Relaxed structures: R-3m B13C2(01-12) on Fdd2 Ag2O3(010)

2 cells of B13C2(01-12) on 3 of Ag2O3(010), with [20-2-1] along [103]; the film is strained by +1.1% and −3.8% in the plane and +0.8% along its normal. The learned potential PET-MAD placed the film on the substrate, for up to three pairs of terminations. DFT then relaxed up to 6 Å on each side of the interface, with the rest of the substrate held and the rest of the film rigid, and the same atoms of each slab alone.

The interface (42 Ag, 78 B, 12 C and 63 O atoms), relaxed in r2SCAN+rVV10:
195
Lattice="-5.4313 -5.2388 0 5.4313 -5.2388 0 0 0 48" pbc="T T F"
O -1.008 -7.849 7.196
O 2.613 -7.849 7.196
O 0.802 -2.61 7.196
Ag -2.392 -6.54 7.666
Ag 1.229 -6.54 7.666
Ag -0.582 -1.301 7.666
O -3.829 -5.215 7.941
O -0.208 -5.215 7.941
O 3.413 -5.215 7.941
Ag -0.824 -9.043 8.758
Ag -2.635 -3.804 8.758
Ag 0.986 -3.804 8.758
O 0.573 -7.695 9.343
O -1.238 -2.456 9.343
O 2.383 -2.456 9.343
O -2.232 -5.063 10.352
O 1.389 -5.063 10.352
O 5.01 -5.063 10.352
Ag -3.621 -6.485 10.837
Ag 0 -6.485 10.837
Ag 3.621 -6.485 10.837
O -1.263 -7.86 11.463
O 2.358 -7.86 11.463
O 0.548 -2.621 11.463
Ag -0.022 -9.259 12.047
Ag -1.832 -4.02 12.047
Ag 1.789 -4.02 12.047
O -4.035 -5.419 12.505
O -0.414 -5.419 12.505
O 3.207 -5.419 12.505
O 0.492 -8.039 13.605
O -1.319 -2.8 13.605
O 2.302 -2.8 13.605
Ag -0.901 -6.622 14.066
Ag 2.72 -6.622 14.066
Ag 0.909 -1.383 14.066
O -2.153 -5.239 14.667
O 1.468 -5.239 14.667
O 5.089 -5.239 14.667
Ag 0.909 -9.094 15.269
Ag -0.901 -3.855 15.269
Ag 2.72 -3.855 15.269
O -1.319 -7.678 15.73
O 2.302 -7.678 15.73
O 0.492 -2.439 15.73
O -4.035 -5.058 16.829
O -0.414 -5.058 16.829
O 3.207 -5.058 16.829
Ag -1.806 -6.475 17.291
Ag 1.815 -6.475 17.291
Ag 0.004 -1.236 17.291
O 0.562 -7.858 17.892
O -1.248 -2.619 17.892
O 2.373 -2.619 17.892
Ag -3.617 -4.003 18.494
Ag 0.004 -4.003 18.494
Ag 3.625 -4.003 18.494
O -2.224 -5.419 18.955
O 1.397 -5.419 18.955
O 5.018 -5.419 18.955
O -1.319 -8.039 20.055
O 2.302 -8.039 20.055
O 0.492 -2.8 20.055
Ag -2.712 -6.622 20.515
Ag 0.909 -6.622 20.515
Ag -0.901 -1.384 20.515
O -3.964 -5.239 21.117
O -0.343 -5.239 21.117
O 3.278 -5.239 21.117
Ag -0.901 -9.094 21.719
Ag -2.712 -3.855 21.719
Ag 0.909 -3.855 21.719
O 0.492 -7.678 22.18
O -1.319 -2.439 22.18
O 2.302 -2.439 22.18
O -2.224 -5.058 23.279
O 1.397 -5.058 23.279
O 5.018 -5.058 23.279
Ag -3.664 -6.457 23.725
Ag -0.032 -6.459 23.767
Ag 3.6 -6.47 23.752
O 2.338 -7.856 24.427
O 0.513 -2.619 24.407
O -1.311 -7.821 24.548
Ag 1.788 -4.048 24.934
Ag -0.022 -9.294 25.004
Ag -1.862 -4.06 24.987
O -4.167 -5.514 25.475
O 3.091 -5.489 25.48
O -0.575 -5.516 25.566
Ag -2 -6.916 26.403
Ag 1.653 -6.88 26.46
Ag -0.12 -1.731 26.452
O 2.034 -3.173 26.698
O 0.245 -8.471 26.841
O -1.589 -3.266 26.806
Ag 0.132 -4.494 27.611
Ag 3.775 -4.214 27.631
Ag -3.45 -4.296 27.75
O -2.348 -6.156 28.424
O 2.059 -5.387 28.484
O -0.218 -0.503 28.454
O 1.391 -2.355 29.328
B -3.008 -6.629 29.506
B 1.888 -5.864 29.673
B -0.301 -0.737 29.67
O -0.763 -3.446 29.776
O -1.159 -8.655 29.863
B 0.554 -3.106 30.127
B 0.092 -8.132 30.161
B 0.384 -6.51 30.152
B -1.459 -4.215 30.879
B -2.474 -5.811 31.01
B 3.809 -4.193 30.999
B -0.703 -5.779 31.22
B 4.618 -5.765 31.206
B 2.855 -5.719 31.171
C 0.951 -8.769 31.369
C 0.999 -3.553 31.528
B -3.063 -4.259 31.747
B 2.345 -4.235 31.973
B -0.272 -9.536 32.08
B -0.259 -4.3 32.114
B 3.726 -6.8 32.343
B 1.022 -7.717 32.381
B -1.679 -6.788 32.356
B -1.693 -3.307 32.432
B 1.023 -2.425 32.409
B -1.689 -8.531 32.534
B -3.103 -5.795 32.779
B -0.283 -5.822 32.942
B 2.316 -5.807 32.865
B -0.285 -0.592 32.906
C 1.025 -6.621 33.33
C 1.034 -1.334 33.328
B -2.623 -4.284 33.625
B -0.828 -9.558 33.729
B -0.852 -4.299 33.727
B 2.831 -4.302 33.706
B -1.729 -5.854 33.89
B 3.717 -5.87 33.897
B 1.007 -7.322 34.751
B 1.007 -2.083 34.751
B 0.114 -8.892 34.99
B 0.114 -3.653 34.99
B -3.538 -3.633 34.989
B 1.894 -3.633 34.989
C -1.713 -6.617 35.308
C 3.718 -6.617 35.308
B -3.019 -7.374 35.789
B -0.405 -7.371 35.782
B 2.412 -7.374 35.789
B -0.405 -2.133 35.782
B -1.688 -5.522 36.245
B 3.743 -5.522 36.245
B -4.425 -4.642 36.181
B 1.007 -4.642 36.181
B 0.993 -6.394 36.312
B 0.993 -1.155 36.312
B -0.393 -8.887 36.707
B -3.031 -3.651 36.706
B 2.401 -3.651 36.706
B -0.393 -3.648 36.707
C -1.711 -4.39 37.139
C 3.72 -4.39 37.139
B 0.126 -7.387 37.503
B 1.879 -7.385 37.502
B 0.126 -2.148 37.503
B 1.879 -2.146 37.502
B 1.003 -8.919 37.774
B 1.003 -3.68 37.774
B -1.715 -5.227 38.484
B 3.717 -5.227 38.484
B -2.59 -6.718 38.736
B -0.837 -6.72 38.734
B 2.842 -6.718 38.736
B -0.837 -1.481 38.734
C -4.43 -4.433 39.23
C 1.001 -4.433 39.23
B -3.092 -5.198 39.531
B -0.339 -5.197 39.533
B 2.34 -5.198 39.531
B 5.093 -5.197 39.533
B -1.715 -4.196 39.891
B 3.717 -4.196 39.891
B -1.714 -7.742 39.961
B -1.714 -2.503 39.961
B 0.986 -8.584 40.217
B 0.986 -3.345 40.217
B -3.072 -6.738 40.428
B -0.354 -6.733 40.426
B 2.36 -6.738 40.428
B -0.354 -1.494 40.426
C 1.001 -7.255 40.823
C 1.001 -2.016 40.823

The strained slab of R-3m B13C2(01-12) alone (78 B and 12 C atoms), relaxed in r2SCAN+rVV10:
90
Lattice="-5.4313 -5.2388 0 5.4313 -5.2388 0 0 0 24" pbc="T T F"
B 0.071 -7.193 6.749
B -3.954 -6.537 6.693
B 1.477 -6.538 6.693
B 0.071 -1.954 6.75
B -0.781 -8.57 6.756
B -0.781 -3.331 6.756
B -1.881 -4.374 7.279
B 3.55 -4.374 7.279
B -2.784 -5.829 7.548
B 2.647 -5.829 7.548
B -1.028 -5.952 7.682
B 4.403 -5.952 7.682
C 0.679 -8.739 7.946
C 0.679 -3.501 7.946
B -3.369 -4.255 8.258
B 2.063 -4.255 8.258
B -0.588 -9.572 8.429
B -0.588 -4.334 8.43
B 0.683 -7.462 8.646
B 0.682 -2.223 8.646
B -1.992 -6.809 8.847
B 3.44 -6.809 8.847
B -1.996 -8.547 8.883
B -1.996 -3.309 8.883
B -3.398 -5.771 9.29
B 2.034 -5.771 9.29
B -0.575 -5.801 9.378
B -0.575 -0.562 9.378
C 0.739 -6.542 9.77
C 0.739 -1.304 9.77
B -2.908 -4.266 10.091
B -1.12 -4.265 10.141
B 2.524 -4.266 10.091
B 4.311 -4.265 10.141
B -2.007 -5.815 10.337
B 3.424 -5.815 10.337
B 0.724 -7.279 11.171
B 0.724 -2.04 11.171
B -0.168 -8.849 11.41
B 1.611 -8.829 11.409
B -0.168 -3.61 11.41
B 1.611 -3.59 11.409
C -1.996 -6.573 11.728
C 3.435 -6.573 11.728
B -0.688 -7.328 12.202
B 2.13 -7.33 12.21
B -0.688 -2.089 12.202
B 2.13 -2.091 12.21
B -4.707 -4.598 12.601
B 0.724 -4.598 12.601
B 0.71 -6.35 12.732
B -1.971 -5.478 12.665
B 3.461 -5.478 12.665
B 0.71 -1.111 12.732
B -0.675 -8.844 13.127
B -3.313 -3.608 13.127
B -0.675 -3.605 13.127
B 2.118 -3.608 13.127
C -1.994 -4.346 13.559
C 3.437 -4.346 13.559
B -0.157 -7.343 13.923
B 1.597 -7.341 13.922
B -0.157 -2.104 13.923
B 1.597 -2.102 13.922
B 0.72 -8.875 14.194
B 0.72 -3.636 14.194
B -1.997 -5.184 14.904
B 3.434 -5.184 14.904
B -2.872 -6.674 15.156
B -1.12 -6.676 15.154
B 2.559 -6.674 15.156
B -1.12 -1.437 15.154
C 0.719 -9.628 15.65
C 0.719 -4.389 15.65
B -3.374 -5.154 15.951
B -0.621 -5.154 15.953
B 2.057 -5.154 15.951
B 4.81 -5.154 15.953
B -1.997 -4.153 16.311
B 3.434 -4.153 16.311
B -1.996 -7.699 16.381
B -1.996 -2.46 16.381
B 0.703 -8.54 16.637
B 0.703 -3.301 16.637
B -3.354 -6.694 16.848
B -0.636 -6.69 16.846
B 2.077 -6.694 16.848
B -0.636 -1.451 16.846
C 0.718 -7.212 17.243
C 0.718 -1.973 17.243

The interface (42 Ag, 78 B, 12 C and 63 O atoms), relaxed in r2SCAN+rVV10:
195
Lattice="-5.4313 -5.2388 0 5.4313 -5.2388 0 0 0 46.08" pbc="T T F"
O -1.008 -7.849 6.509
O 2.613 -7.849 6.509
O 0.802 -2.61 6.509
Ag -2.392 -6.54 6.98
Ag 1.229 -6.54 6.98
Ag -0.582 -1.301 6.98
O -3.829 -5.215 7.254
O -0.208 -5.215 7.254
O 3.413 -5.215 7.254
Ag -0.824 -9.043 8.071
Ag -2.635 -3.804 8.071
Ag 0.986 -3.804 8.071
O 0.573 -7.695 8.656
O -1.238 -2.456 8.656
O 2.383 -2.456 8.656
O -2.232 -5.063 9.665
O 1.389 -5.063 9.665
O 5.01 -5.063 9.665
Ag -3.621 -6.485 10.151
Ag 0 -6.485 10.151
Ag 3.621 -6.485 10.151
O -1.263 -7.86 10.776
O 2.358 -7.86 10.776
O 0.548 -2.621 10.776
Ag -0.022 -9.259 11.361
Ag -1.832 -4.02 11.361
Ag 1.789 -4.02 11.361
O -4.035 -5.419 11.819
O -0.414 -5.419 11.819
O 3.207 -5.419 11.819
O 0.492 -8.039 12.918
O -1.319 -2.8 12.918
O 2.302 -2.8 12.918
Ag -0.901 -6.622 13.379
Ag 2.72 -6.622 13.379
Ag 0.909 -1.383 13.379
O -2.153 -5.239 13.981
O 1.468 -5.239 13.981
O 5.089 -5.239 13.981
Ag 0.909 -9.094 14.582
Ag -0.901 -3.855 14.582
Ag 2.72 -3.855 14.582
O -1.319 -7.678 15.043
O 2.302 -7.678 15.043
O 0.492 -2.439 15.043
O -4.035 -5.058 16.143
O -0.414 -5.058 16.143
O 3.207 -5.058 16.143
Ag -1.806 -6.475 16.604
Ag 1.815 -6.475 16.604
Ag 0.004 -1.236 16.604
O 0.562 -7.858 17.206
O -1.248 -2.619 17.206
O 2.373 -2.619 17.206
Ag -3.617 -4.003 17.808
Ag 0.004 -4.003 17.808
Ag 3.625 -4.003 17.808
O -2.224 -5.419 18.268
O 1.397 -5.419 18.268
O 5.018 -5.419 18.268
O -1.319 -8.039 19.368
O 2.302 -8.039 19.368
O 0.492 -2.8 19.368
Ag -2.712 -6.622 19.829
Ag 0.909 -6.622 19.829
Ag -0.901 -1.384 19.829
O -3.964 -5.239 20.43
O -0.343 -5.239 20.43
O 3.278 -5.239 20.43
Ag -0.901 -9.094 21.032
Ag -2.712 -3.855 21.032
Ag 0.909 -3.855 21.032
O 0.492 -7.678 21.493
O -1.319 -2.439 21.493
O 2.302 -2.439 21.493
O -2.224 -5.058 22.593
O 1.397 -5.058 22.593
O 5.018 -5.058 22.593
Ag -3.606 -6.505 23.087
Ag -0.013 -6.459 23.086
Ag 3.66 -6.483 23.065
O 2.34 -7.818 23.713
O -1.194 -7.875 23.753
O 0.616 -2.659 23.788
Ag 1.943 -4.042 24.225
Ag 0.052 -9.316 24.276
Ag -1.887 -4.04 24.29
O -4.034 -5.522 24.783
O 3.268 -5.451 24.764
O -0.512 -5.431 24.797
Ag 1.818 -6.677 25.736
O 2.487 -3.202 25.911
O 0.516 -8.353 25.971
O -1.905 -3.198 26.135
Ag -1.124 -6.813 26.403
Ag 1.283 -1.595 26.452
Ag -0.17 -3.936 26.979
Ag -3.522 -4.133 27.055
O 1.081 -5.399 27.817
O -5.086 -5.285 27.796
Ag 3.193 -4.387 27.765
O -2.048 -5.146 28.186
O 1.841 -2.595 28.22
O -0.851 -7.922 28.306
O -2.806 -2.862 29.018
B 0.737 -5.835 29.091
B 0.484 -0.471 29.13
B -0.242 -7.378 29.369
B 1.368 -2.056 29.372
C -2.11 -5.234 29.518
B 1.574 -7.327 29.622
B -0.29 -1.95 29.655
C 3.251 -5.054 29.831
B -2.388 -3.614 30.118
B -0.797 -5.797 30.152
B -3.498 -5.739 30.193
B 4.549 -5.732 30.243
B 1.978 -5.783 30.31
B 3.249 -3.832 30.585
B 0.519 -3.07 30.636
B 0.545 -8.271 30.72
B -4.886 -4.759 30.706
B 0.557 -4.796 30.692
B 1.941 -2.047 31.124
B -0.851 -7.278 31.154
B -0.918 -2.079 31.198
B 1.952 -7.276 31.295
C -2.197 -2.931 31.528
C -2.179 -8.027 31.562
B -3.994 -5.76 31.911
B -0.38 -5.751 31.923
B 1.422 -5.741 31.999
B -0.359 -0.516 31.975
B 0.518 -7.303 32.211
B 0.53 -2.09 32.165
B -2.189 -3.585 32.97
B 3.247 -3.54 33.02
B -3.089 -5.112 33.22
B -1.286 -5.107 33.212
B 2.347 -5.078 33.241
B 4.143 -5.091 33.232
C 0.525 -8.08 33.58
C 0.53 -2.828 33.563
B -0.78 -8.822 34.032
B -3.597 -3.585 34.039
B -0.78 -3.583 34.032
B 1.834 -3.585 34.039
B -2.192 -6.092 34.431
B 3.24 -6.092 34.431
B 0.503 -6.972 34.495
B 0.503 -1.733 34.495
B -2.178 -7.844 34.562
B -2.178 -2.605 34.562
B -3.591 -5.119 34.963
B -0.773 -5.102 34.964
B 1.84 -5.119 34.963
B 4.658 -5.102 34.964
C 0.53 -5.876 35.434
C 0.53 -0.637 35.434
B -1.292 -8.834 35.77
B -3.08 -3.596 35.769
B -1.292 -3.595 35.77
B 2.351 -3.596 35.769
B -2.183 -5.143 35.976
B 3.248 -5.143 35.976
B 0.534 -6.621 36.833
B 0.534 -1.382 36.833
B -0.348 -8.192 37.06
B 1.41 -8.193 37.059
B -0.348 -2.953 37.06
B 1.41 -2.954 37.059
C -2.181 -5.938 37.349
C 3.25 -5.938 37.349
B -3.472 -6.66 37.809
B -0.89 -6.657 37.816
B 1.959 -6.66 37.809
B -0.89 -1.418 37.816
B 0.534 -9.18 38.296
B 0.534 -3.941 38.296
B -4.896 -5.632 38.351
B 0.535 -5.632 38.351
B -2.183 -4.987 38.433
B 3.248 -4.987 38.433
B -0.898 -8.208 38.8
B 1.968 -8.21 38.791
B -0.898 -2.969 38.8
B 1.968 -2.971 38.791
C -2.181 -3.717 39.041
C 3.25 -3.717 39.041
B -0.275 -6.721 39.43
B 1.349 -6.722 39.426
B -0.275 -1.482 39.43
B 1.349 -1.483 39.426
B 0.537 -8.11 39.674
B 0.537 -2.871 39.674

The strained slab of R-3m B13C2(01-12) alone (78 B and 12 C atoms), relaxed in r2SCAN+rVV10:
90
Lattice="-5.4313 -5.2388 0 5.4313 -5.2388 0 0 0 24" pbc="T T F"
B 0.163 -5.89 6.803
B 0.163 -0.651 6.803
B -0.65 -7.277 7.02
B 0.977 -7.277 7.019
B -0.65 -2.038 7.02
B 0.977 -2.038 7.019
C -2.553 -4.967 7.441
C 2.879 -4.968 7.441
B -3.836 -5.756 7.692
B -1.269 -5.756 7.691
B 1.595 -5.756 7.692
B 4.162 -5.756 7.691
B -2.556 -3.547 7.833
B 2.876 -3.547 7.833
B 0.163 -10.05 8.19
B 0.162 -8.357 8.16
B 0.162 -4.811 8.19
B 0.162 -3.118 8.16
B -1.277 -7.377 8.637
B 1.602 -7.377 8.637
B -1.277 -2.139 8.637
B 1.602 -2.139 8.637
C -2.553 -2.86 9.153
C 2.878 -2.86 9.153
B -4.378 -5.798 9.432
B -0.729 -5.798 9.433
B 1.053 -5.798 9.432
B 4.702 -5.798 9.433
B 0.163 -7.39 9.651
B 0.163 -2.151 9.651
B -2.555 -3.629 10.531
B 2.877 -3.628 10.531
B -3.454 -5.172 10.738
B -1.655 -5.172 10.738
B 1.977 -5.172 10.738
B 3.776 -5.172 10.738
C 0.163 -8.127 11.056
C 0.163 -2.888 11.056
B -1.145 -8.894 11.535
B 1.469 -8.896 11.543
B -1.146 -3.655 11.535
B 1.469 -3.657 11.543
B -2.557 -6.164 11.934
B 2.874 -6.164 11.934
B 0.138 -7.044 11.998
B 0.138 -1.805 11.998
B -2.543 -7.916 12.065
B -2.543 -2.677 12.065
B -3.957 -5.191 12.466
B -1.139 -5.173 12.467
B 1.475 -5.191 12.466
B 4.293 -5.173 12.467
C 0.165 -5.947 12.937
C 0.165 -0.709 12.937
B -3.446 -3.668 13.272
B -1.657 -3.667 13.273
B 1.985 -3.668 13.272
B 3.774 -3.667 13.273
B -2.549 -5.215 13.479
B 2.882 -5.215 13.479
B 0.168 -6.693 14.336
B 0.168 -1.454 14.336
B -0.713 -8.264 14.563
B 1.044 -8.264 14.561
B -0.713 -3.025 14.563
B 1.044 -3.026 14.561
C -2.547 -6.01 14.852
C 2.885 -6.01 14.852
B -3.837 -6.732 15.312
B -1.255 -6.729 15.319
B 1.594 -6.732 15.312
B -1.255 -1.49 15.319
B 0.169 -9.252 15.799
B 0.169 -4.013 15.799
B 0.17 -5.704 15.854
B -2.549 -5.059 15.936
B 2.882 -5.059 15.936
B 0.17 -0.465 15.854
B -1.263 -8.28 16.303
B 1.602 -8.282 16.294
B -1.263 -3.041 16.303
B 1.602 -3.043 16.294
C -2.547 -3.789 16.544
C 2.885 -3.789 16.544
B -0.64 -6.793 16.933
B 0.983 -6.793 16.929
B -0.64 -1.554 16.933
B 0.983 -1.555 16.929
B 0.172 -8.181 17.177
B 0.172 -2.943 17.177
